Relaxed structures: Pm-3m NbIr3(100) on I4/mmm Y2BiO2(001)

1 cell of NbIr3(100) on 1 of Y2BiO2(001), with [001] along [010]; the film is strained by −0.8% and −0.8% in the plane and +0.8% along its normal. The learned potential PET-MAD placed the film on the substrate, for up to three pairs of terminations. DFT then relaxed up to 6 Å on each side of the interface, with the rest of the substrate held and the rest of the film rigid, and the same atoms of each slab alone.

The interface (2 Bi, 9 Ir, 3 Nb, 4 O and 4 Y atoms), relaxed in r2SCAN+rVV10:
22
Lattice="3.8552 0 0 0 3.8552 0 0 0 38.4" pbc="T T F"
Bi 3.847 3.854 7.481
Y 1.917 1.928 9.945
O 1.919 0.001 11.065
O 3.847 1.929 11.065
Y 3.845 0.002 12.152
Bi 1.928 1.928 14.362
Y 3.853 0.008 16.648
O 1.926 0.008 17.72
O 3.853 1.935 17.72
Y 1.926 1.936 18.843
Ir 1.933 0.006 21.269
Ir 0.002 1.93 21.269
Ir 0.005 0.004 23.133
Nb 1.931 1.933 23.079
Ir 1.932 0.004 25.111
Ir 0.004 1.932 25.111
Nb 1.932 1.933 27.012
Ir 0.004 0.004 27.055
Ir 1.934 0 29.024
Ir 0.006 1.93 29.023
Nb 1.936 1.931 30.943
Ir 0.01 3.854 30.911

The strained slab of Pm-3m NbIr3(100) alone (9 Ir and 3 Nb atoms), relaxed in r2SCAN+rVV10:
12
Lattice="3.8552 0 0 0 3.8552 0 0 0 23.04" pbc="T T F"
Ir 1.934 0.005 6.685
Ir 0.005 1.932 6.685
Nb 1.933 1.932 8.462
Ir 0.005 0.005 8.559
Ir 1.933 0.005 10.513
Ir 0.005 1.932 10.513
Nb 1.933 1.933 12.417
Ir 0.005 0.004 12.461
Ir 1.935 0.001 14.43
Ir 0.007 1.931 14.429
Nb 1.937 1.932 16.349
Ir 0.011 3.854 16.317

The interface (2 Bi, 9 Ir, 3 Nb, 4 O and 4 Y atoms), relaxed in r2SCAN+rVV10:
22
Lattice="3.8552 0 0 0 3.8552 0 0 0 35.84" pbc="T T F"
Y 1.924 1.931 6.747
O 1.926 0.003 7.718
O 3.852 1.931 7.715
Y 3.85 0.001 8.943
Bi 1.928 1.928 11.005
Y 3.853 0.004 13.079
O 1.926 0.004 14.243
O 3.853 1.931 14.243
Y 1.926 1.931 15.286
Bi 3.853 0.007 17.463
Ir 1.925 0.007 19.443
Ir 3.853 1.935 19.443
Nb 1.925 1.935 21.228
Ir 3.853 0.007 21.348
Ir 1.925 0.007 23.305
Ir 3.853 1.935 23.305
Ir 3.852 0.007 25.247
Nb 1.926 1.936 25.204
Ir 1.928 0.004 27.217
Ir 3.854 1.933 27.216
Ir 0.003 0.002 29.103
Nb 1.929 1.935 29.135

The interface (2 Bi, 9 Ir, 3 Nb, 4 O and 4 Y atoms), relaxed in r2SCAN+rVV10:
22
Lattice="3.8552 0 0 0 3.8552 0 0 0 35.84" pbc="T T F"
Y 1.924 1.931 6.698
O 1.926 0.003 7.67
O 3.852 1.931 7.667
Y 3.85 0.001 8.894
Bi 1.928 1.928 10.956
Y 3.852 0.007 13.07
O 1.924 0.007 14.226
O 3.852 1.934 14.216
Y 1.924 1.935 15.288
Bi 3.848 0.01 17.36
Ir 1.92 0.011 19.443
Nb 3.847 1.938 19.518
Ir 3.847 0.011 21.373
Ir 1.919 1.938 21.361
Ir 1.92 0.011 23.349
Nb 3.847 1.939 23.416
Ir 3.847 0.01 25.299
Ir 1.919 1.938 25.298
Ir 1.919 0.01 27.284
Nb 3.849 1.94 27.338
Ir 3.85 0.012 29.125
Ir 1.923 1.937 29.125

The strained slab of Pm-3m NbIr3(100) alone (9 Ir and 3 Nb atoms), relaxed in r2SCAN+rVV10:
12
Lattice="3.8552 0 0 0 3.8552 0 0 0 23.04" pbc="T T F"
Nb 3.844 1.943 6.663
Ir 1.917 0.013 6.751
Ir 3.845 0.014 8.607
Ir 1.917 1.941 8.607
Ir 1.917 0.014 10.593
Nb 3.844 1.942 10.59
Ir 3.844 0.013 12.517
Ir 1.917 1.942 12.516
Ir 1.917 0.013 14.502
Nb 3.847 1.943 14.556
Ir 3.848 0.015 16.343
Ir 1.921 1.94 16.344
